Relaxed structures from a DFT study of the etch step CH3F(g) → CH3 (on 1 O) + F (on 1 Sn) (CH3F breaking its C-F bond) on bare rutile SnO2(110)

They can include metastable forms, forms that only their symmetry keeps from distorting, and reference structures, such as a clean host or a free molecule. Many lattices were held, and may come from another functional. Learned potentials proposed many of the starting structures, and made any amorphous part.

A slab (1 C, 1 F, 3 H, 96 O and 48 Sn atoms), relaxed in r2SCAN+rVV10 with the first 72 atoms held:
149
Lattice="11.7086 0 0 4.0184 10.9974 0 0 0 27.5" pbc="T T F"
O 7.163 0.916 6
O 9.784 2.749 6
O 12.405 4.582 6
O 3.318 6.415 6
O 5.939 8.248 6
O 8.56 10.081 6
Sn 5.852 0 7.164
Sn 8.473 1.833 7.164
Sn 11.095 3.666 7.164
Sn 13.716 5.498 7.164
Sn 4.628 7.331 7.164
Sn 7.25 9.164 7.164
O 9.682 0.104 7.285
O 4.644 1.728 7.286
O 12.303 1.937 7.285
O 7.265 3.561 7.286
O 3.216 3.77 7.285
O 9.886 5.394 7.286
O 5.837 5.603 7.285
O 12.507 7.226 7.286
O 8.458 7.436 7.285
O 3.42 9.059 7.286
O 11.079 9.269 7.285
O 6.041 10.892 7.286
Sn 11.706 0 7.57
Sn 2.619 1.833 7.57
Sn 5.24 3.666 7.57
Sn 7.861 5.498 7.57
Sn 10.482 7.331 7.57
Sn 13.104 9.164 7.57
O 7.163 0.916 8.616
O 9.784 2.749 8.616
O 12.405 4.582 8.616
O 3.318 6.415 8.616
O 5.939 8.248 8.616
O 8.56 10.08 8.616
O 11.706 0 9.556
O 2.619 1.833 9.556
O 5.24 3.666 9.556
O 7.861 5.499 9.556
O 10.482 7.332 9.556
O 13.103 9.165 9.556
Sn 7.163 0.916 10.634
Sn 9.784 2.749 10.634
Sn 12.405 4.582 10.634
Sn 3.317 6.415 10.634
Sn 5.939 8.248 10.634
Sn 8.56 10.081 10.634
O 9.226 0.756 10.745
O 5.099 1.077 10.744
O 11.847 2.589 10.745
O 7.72 2.91 10.744
O 2.76 4.421 10.745
O 10.341 4.743 10.744
O 5.381 6.254 10.745
O 12.962 6.576 10.744
O 8.002 8.087 10.745
O 3.875 8.409 10.744
O 10.623 9.92 10.745
O 6.496 10.242 10.744
Sn 1.308 0.916 10.898
Sn 3.929 2.749 10.898
Sn 6.551 4.582 10.898
Sn 9.172 6.415 10.898
Sn 11.793 8.248 10.898
Sn 14.414 10.081 10.898
O 11.706 0 12.166
O 2.619 1.833 12.166
O 5.24 3.666 12.166
O 7.861 5.498 12.166
O 10.482 7.331 12.166
O 13.104 9.164 12.166
O 7.173 0.924 12.721
O 9.785 2.75 12.731
O 12.394 4.575 12.723
O 3.317 6.417 12.718
O 5.937 8.249 12.721
O 8.557 10.08 12.717
Sn 5.853 0.003 13.976
Sn 8.48 1.841 14.013
Sn 11.086 3.662 14.018
Sn 13.711 5.498 13.979
Sn 4.626 7.332 13.99
Sn 7.248 9.165 13.991
O 4.682 1.674 14.138
O 3.175 3.828 14.142
O 5.795 5.661 14.144
O 12.545 7.173 14.14
O 8.418 7.495 14.145
O 3.457 9.004 14.143
O 11.038 9.327 14.143
O 6.08 10.837 14.142
O 9.643 0.16 14.154
O 12.264 1.992 14.154
O 7.301 3.509 14.152
O 9.922 5.341 14.153
Sn 11.706 0 14.251
Sn 2.62 1.834 14.252
Sn 5.238 3.667 14.256
Sn 7.86 5.501 14.259
Sn 10.482 7.333 14.258
Sn 13.101 9.164 14.252
O 7.152 0.912 15.324
O 12.411 4.595 15.33
O 3.313 6.417 15.331
O 5.936 8.25 15.336
O 8.56 10.085 15.33
O 9.78 2.751 15.376
O 2.633 1.826 16.276
O 5.229 3.673 16.281
O 7.85 5.516 16.283
O 10.482 7.344 16.284
O 13.106 9.151 16.278
O 4.028 10.979 16.274
Sn 7.153 0.922 17.303
Sn 12.404 4.592 17.313
Sn 3.317 6.419 17.317
Sn 5.939 8.248 17.321
Sn 8.555 10.084 17.316
Sn 9.783 2.753 17.401
O 9.172 0.798 17.584
O 5.13 1.024 17.618
O 11.829 2.651 17.56
O 7.738 2.852 17.586
O 2.72 4.482 17.614
O 10.388 4.705 17.593
O 5.34 6.312 17.619
O 13.003 6.53 17.626
O 7.963 8.146 17.62
O 3.913 8.358 17.624
O 10.58 9.98 17.615
O 6.529 10.188 17.621
Sn 1.308 0.927 17.714
Sn 3.926 2.754 17.74
Sn 6.55 4.581 17.734
Sn 9.175 6.416 17.738
Sn 11.791 8.255 17.744
Sn 14.41 10.084 17.708
O 11.683 0.035 18.894
O 2.61 1.836 18.908
O 5.237 3.671 18.913
O 7.865 5.493 18.908
O 10.479 7.342 18.916
O 13.099 9.195 18.911
F 9.816 2.787 19.661
H 9.045 0.975 20.247
C 9.745 1.713 20.632
H 10.745 1.295 20.7
H 9.392 2.189 21.542

A slab (1 C, 1 F, 3 H, 96 O and 48 Sn atoms), relaxed in r2SCAN+rVV10 with the first 72 atoms held:
149
Lattice="11.7086 0 0 4.0184 10.9974 0 0 0 27.5" pbc="T T F"
O 7.163 0.916 6
O 9.784 2.749 6
O 12.405 4.582 6
O 3.318 6.415 6
O 5.939 8.248 6
O 8.56 10.081 6
Sn 5.852 0 7.164
Sn 8.473 1.833 7.164
Sn 11.095 3.666 7.164
Sn 13.716 5.498 7.164
Sn 4.628 7.331 7.164
Sn 7.25 9.164 7.164
O 9.682 0.104 7.285
O 4.644 1.728 7.286
O 12.303 1.937 7.285
O 7.265 3.561 7.286
O 3.216 3.77 7.285
O 9.886 5.394 7.286
O 5.837 5.603 7.285
O 12.507 7.226 7.286
O 8.458 7.436 7.285
O 3.42 9.059 7.286
O 11.079 9.269 7.285
O 6.041 10.892 7.286
Sn 11.706 0 7.57
Sn 2.619 1.833 7.57
Sn 5.24 3.666 7.57
Sn 7.861 5.498 7.57
Sn 10.482 7.331 7.57
Sn 13.104 9.164 7.57
O 7.163 0.916 8.616
O 9.784 2.749 8.616
O 12.405 4.582 8.616
O 3.318 6.415 8.616
O 5.939 8.248 8.616
O 8.56 10.08 8.616
O 11.706 0 9.556
O 2.619 1.833 9.556
O 5.24 3.666 9.556
O 7.861 5.499 9.556
O 10.482 7.332 9.556
O 13.103 9.165 9.556
Sn 7.163 0.916 10.634
Sn 9.784 2.749 10.634
Sn 12.405 4.582 10.634
Sn 3.317 6.415 10.634
Sn 5.939 8.248 10.634
Sn 8.56 10.081 10.634
O 9.226 0.756 10.745
O 5.099 1.077 10.744
O 11.847 2.589 10.745
O 7.72 2.91 10.744
O 2.76 4.421 10.745
O 10.341 4.743 10.744
O 5.381 6.254 10.745
O 12.962 6.576 10.744
O 8.002 8.087 10.745
O 3.875 8.409 10.744
O 10.623 9.92 10.745
O 6.496 10.242 10.744
Sn 1.308 0.916 10.898
Sn 3.929 2.749 10.898
Sn 6.551 4.582 10.898
Sn 9.172 6.415 10.898
Sn 11.793 8.248 10.898
Sn 14.414 10.081 10.898
O 11.706 0 12.166
O 2.619 1.833 12.166
O 5.24 3.666 12.166
O 7.861 5.498 12.166
O 10.482 7.331 12.166
O 13.104 9.164 12.166
O 7.193 0.923 12.725
O 9.791 2.739 12.747
O 12.388 4.556 12.725
O 3.313 6.427 12.716
O 5.932 8.257 12.722
O 8.55 10.088 12.716
Sn 5.858 0.006 13.968
Sn 13.707 5.495 13.968
Sn 4.627 7.33 13.992
Sn 7.251 9.165 13.991
O 4.686 1.676 14.122
Sn 8.488 1.846 14.053
Sn 11.076 3.656 14.053
O 3.179 3.83 14.129
O 5.794 5.663 14.138
O 12.541 7.169 14.122
O 8.417 7.497 14.137
O 11.035 9.324 14.128
O 9.653 0.152 14.188
Sn 2.629 1.839 14.232
O 12.269 1.981 14.187
O 7.3 3.512 14.155
O 9.92 5.344 14.155
O 3.46 9.009 14.165
Sn 13.094 9.157 14.231
O 6.075 10.837 14.164
Sn 11.707 0 14.254
Sn 5.241 3.668 14.258
Sn 7.86 5.5 14.26
Sn 10.48 7.331 14.258
O 7.137 0.901 15.322
O 12.428 4.601 15.322
O 3.31 6.421 15.33
O 5.936 8.252 15.334
O 8.557 10.09 15.33
O 9.782 2.753 15.423
O 2.69 1.828 16.249
O 13.083 9.096 16.247
O 5.215 3.687 16.283
O 7.831 5.542 16.279
O 10.472 7.363 16.283
O 4.046 10.956 16.321
Sn 7.158 0.915 17.307
Sn 12.409 4.587 17.308
Sn 3.315 6.42 17.317
Sn 5.946 8.238 17.315
Sn 8.557 10.085 17.317
O 9.175 0.753 17.472
O 11.869 2.637 17.478
O 7.707 2.839 17.519
Sn 9.779 2.757 17.519
O 10.413 4.732 17.52
Sn 1.359 0.973 17.61
O 5.127 1.019 17.628
O 2.724 4.479 17.616
O 5.331 6.316 17.63
O 13.008 6.53 17.629
O 7.962 8.157 17.628
O 3.914 8.38 17.622
O 10.583 9.974 17.615
Sn 14.344 10.053 17.605
O 6.51 10.195 17.626
Sn 6.559 4.57 17.733
Sn 9.182 6.404 17.733
Sn 3.946 2.764 17.754
Sn 11.775 8.239 17.754
O 11.695 0.013 18.868
O 2.607 1.816 18.893
O 5.237 3.687 18.925
O 7.861 5.501 18.897
O 10.464 7.344 18.925
O 13.126 9.172 18.891
F 9.848 2.658 19.452
C 11.584 0.177 20.303
H 11.219 1.179 20.523
H 0.859 0.015 20.748
H 14.894 10.431 20.674

A slab (1 C, 1 F, 3 H, 96 O and 48 Sn atoms), relaxed in r2SCAN+rVV10 with the first 72 atoms held:
149
Lattice="11.7086 0 0 4.0184 10.9974 0 0 0 27.5" pbc="T T F"
O 7.163 0.916 6
O 9.784 2.749 6
O 12.405 4.582 6
O 3.318 6.415 6
O 5.939 8.248 6
O 8.56 10.081 6
Sn 5.852 0 7.164
Sn 8.473 1.833 7.164
Sn 11.095 3.666 7.164
Sn 13.716 5.498 7.164
Sn 4.628 7.331 7.164
Sn 7.25 9.164 7.164
O 9.682 0.104 7.285
O 4.644 1.728 7.286
O 12.303 1.937 7.285
O 7.265 3.561 7.286
O 3.216 3.77 7.285
O 9.886 5.394 7.286
O 5.837 5.603 7.285
O 12.507 7.226 7.286
O 8.458 7.436 7.285
O 3.42 9.059 7.286
O 11.079 9.269 7.285
O 6.041 10.892 7.286
Sn 11.706 0 7.57
Sn 2.619 1.833 7.57
Sn 5.24 3.666 7.57
Sn 7.861 5.498 7.57
Sn 10.482 7.331 7.57
Sn 13.104 9.164 7.57
O 7.163 0.916 8.616
O 9.784 2.749 8.616
O 12.405 4.582 8.616
O 3.318 6.415 8.616
O 5.939 8.248 8.616
O 8.56 10.08 8.616
O 11.706 0 9.556
O 2.619 1.833 9.556
O 5.24 3.666 9.556
O 7.861 5.499 9.556
O 10.482 7.332 9.556
O 13.103 9.165 9.556
Sn 7.163 0.916 10.634
Sn 9.784 2.749 10.634
Sn 12.405 4.582 10.634
Sn 3.317 6.415 10.634
Sn 5.939 8.248 10.634
Sn 8.56 10.081 10.634
O 9.226 0.756 10.745
O 5.099 1.077 10.744
O 11.847 2.589 10.745
O 7.72 2.91 10.744
O 2.76 4.421 10.745
O 10.341 4.743 10.744
O 5.381 6.254 10.745
O 12.962 6.576 10.744
O 8.002 8.087 10.745
O 3.875 8.409 10.744
O 10.623 9.92 10.745
O 6.496 10.242 10.744
Sn 1.308 0.916 10.898
Sn 3.929 2.749 10.898
Sn 6.551 4.582 10.898
Sn 9.172 6.415 10.898
Sn 11.793 8.248 10.898
Sn 14.414 10.081 10.898
O 11.706 0 12.166
O 2.619 1.833 12.166
O 5.24 3.666 12.166
O 7.861 5.498 12.166
O 10.482 7.331 12.166
O 13.104 9.164 12.166
O 7.172 0.926 12.724
O 9.781 2.751 12.733
O 12.393 4.577 12.722
O 3.318 6.417 12.717
O 5.938 8.249 12.721
O 8.558 10.082 12.718
Sn 5.855 0.004 13.979
Sn 8.479 1.84 14.02
Sn 11.085 3.661 14.015
Sn 13.712 5.499 13.977
Sn 4.627 7.334 13.99
Sn 7.249 9.167 13.99
O 4.682 1.674 14.143
O 3.174 3.828 14.14
O 5.796 5.662 14.141
O 12.546 7.173 14.143
O 8.418 7.495 14.143
O 3.458 9.004 14.146
O 11.039 9.327 14.139
O 6.08 10.838 14.146
O 9.644 0.161 14.153
O 12.264 1.993 14.152
O 7.301 3.51 14.155
O 9.922 5.342 14.155
Sn 11.706 0.001 14.258
Sn 2.619 1.834 14.255
Sn 5.237 3.668 14.252
Sn 7.859 5.502 14.251
Sn 10.483 7.335 14.25
Sn 13.102 9.167 14.257
O 7.154 0.91 15.332
O 12.412 4.592 15.325
O 3.315 6.416 15.33
O 5.938 8.251 15.335
O 8.561 10.085 15.331
O 9.784 2.752 15.379
O 2.628 1.831 16.281
O 5.225 3.678 16.276
O 7.849 5.519 16.276
O 10.482 7.347 16.275
O 13.103 9.159 16.283
O 4.025 10.986 16.283
Sn 7.16 0.918 17.315
Sn 12.409 4.588 17.303
Sn 3.319 6.42 17.316
Sn 5.935 8.256 17.32
Sn 8.558 10.087 17.316
Sn 9.784 2.752 17.407
O 9.176 0.801 17.593
O 5.135 1.025 17.618
O 11.829 2.656 17.586
O 7.737 2.857 17.571
O 2.724 4.483 17.617
O 10.391 4.708 17.597
O 5.345 6.316 17.618
O 13.002 6.525 17.615
O 7.962 8.147 17.618
O 3.912 8.357 17.621
O 10.58 9.976 17.622
O 6.534 10.192 17.622
Sn 1.306 0.926 17.733
Sn 3.928 2.753 17.738
Sn 6.547 4.581 17.716
Sn 9.175 6.423 17.705
Sn 11.792 8.251 17.74
Sn 14.408 10.088 17.738
O 11.699 0.016 18.908
O 2.617 1.839 18.913
O 5.242 3.675 18.908
O 7.876 5.486 18.895
O 10.48 7.319 18.908
O 13.105 9.161 18.915
F 9.758 2.701 19.667
H 9.076 4.493 20.38
H 10.862 4.212 20.503
C 9.868 3.787 20.625
H 9.749 3.308 21.593
